Relaxed crystal structures

Y3BiO6 (R-3), relaxed in HSE06:
{"group": "R-3", "cell": {"a": 9.663, "c": 11.462}, "sites": [["Y", "18f", 0.0385, 0.2647, 0.2102], ["Bi", "3a", 0, 0, 0], ["Bi", "3b", 0, 0, 0.5], ["O", "18f", 0.0238, 0.2252, 0.4017], ["O", "18f", 0.0279, 0.1891, 0.8626]]}

Cs3TaO2(O2)2 (Fmm2), relaxed in HSE06:
{"group": "Fmm2", "cell": {"a": 10.896, "b": 9.834, "c": 8.342}, "sites": [["Ta", "4a", 0, 0, 0], ["Cs", "4a", 0, 0, 0.5186], ["Cs", "8b", 0.25, 0.25, 0.2771], ["O", "8d", 0.1207, 0, 0.1815], ["O", "8d", 0.1933, 0, 0.033], ["O", "8c", 0, 0.1547, 0.8792]]}

SbB3O6 (P213), relaxed in HSE06:
{"group": "P2_13", "cell": {"a": 11.701}, "sites": [["Sb", "4a", 0.6452, 0.6452, 0.6452], ["B", "12b", 0.0489, 0.2086, 0.0852], ["O", "12b", -0.0142, 0.3, 0.0563], ["O", "12b", 0.1793, 0.0207, 0.1429]]}

BiAs3O6 (P4332), relaxed in HSE06:
{"group": "P4_332", "cell": {"a": 11.367}, "sites": [["Bi", "8c", 0.8817, 0.8817, 0.8817], ["As", "24e", 0.8954, 0.0957, 0.1004], ["O", "24e", 0.8135, -0.0019, 0.0094], ["O", "24e", 0.1629, 0.9963, 0.9924]]}

LaAs3O6 (P4332), relaxed in HSE06:
{"group": "P4_332", "cell": {"a": 11.105}, "sites": [["La", "8c", 0.8705, 0.8705, 0.8705], ["As", "24e", 0.8894, 0.0961, 0.1031], ["O", "24e", 0.7966, 0.9996, 0.0167], ["O", "24e", 0.1614, 0.9929, 0.9874]]}

BiAs3O6 (P213), relaxed in HSE06:
{"group": "P2_13", "cell": {"a": 9.182}, "sites": [["Bi", "4a", 0.8795, 0.8795, 0.8795], ["As", "12b", 0.9696, 0.1137, 0.2439], ["O", "12b", 0.7945, 0.0394, 0.2536], ["O", "12b", 0.1853, 0.061, 0.9495]]}

SbAs3O6 (P213), relaxed in HSE06:
{"group": "P2_13", "cell": {"a": 9.729}, "sites": [["Sb", "4a", 0.835, 0.835, 0.835], ["As", "12b", 1.005, 0.1661, 0.2639], ["O", "12b", 0.8377, 0.0951, 0.2584], ["O", "12b", 0.2294, 0.0911, 1.0071]]}

Sb3AsO6 (P213), relaxed in HSE06:
{"group": "P2_13", "cell": {"a": 10.215}, "sites": [["As", "4a", 1.026, 1.026, 1.026], ["Sb", "12b", 0.9353, 0.1001, 0.3307], ["O", "12b", 0.8654, -0.0537, 0.4185], ["O", "12b", 0.1975, 0.0308, 0.9982]]}

BiSb3O6 (P213), relaxed in HSE06:
{"group": "P2_13", "cell": {"a": 9.602}, "sites": [["Bi", "4a", 0.8802, 0.8802, 0.8802], ["Sb", "12b", 0.9721, 0.1258, 0.2616], ["O", "12b", 0.7865, 0.0456, 0.2621], ["O", "12b", 0.1972, 0.0699, 0.9559]]}

SbAs3O6 (P4332), relaxed in HSE06:
{"group": "P4_332", "cell": {"a": 11.542}, "sites": [["Sb", "8c", 0.8902, 0.8902, 0.8902], ["As", "24e", 0.899, 0.0961, 0.0988], ["O", "24e", 0.8237, -0.0015, 0.0054], ["O", "24e", 0.1633, 0.9978, 0.9956]]}

SbAs3O6 (P21), relaxed in HSE06:
{"group": "P2_1", "cell": {"a": 5.665, "b": 14.505, "c": 4.653, "beta": 93.04}, "sites": [["Sb", "2a", 0.0052, 0.099, 0.8073], ["As", "2a", 0.1288, 0.3336, 0.7756], ["As", "2a", 0.5086, 0.3745, 0.2992], ["As", "2a", 0.6067, 0.1509, 0.2669], ["O", "2a", 0.1787, 0.2149, 0.8348], ["O", "2a", 0.4084, 0.3738, 0.93], ["O", "2a", 0.6898, 0.1404, 0.907], ["O", "2a", 0.6719, 0.2707, 0.3223], ["O", "2a", 0.8897, 0.1094, 0.3999], ["O", "2a", 0.2247, 0.3415, 0.4166]]}
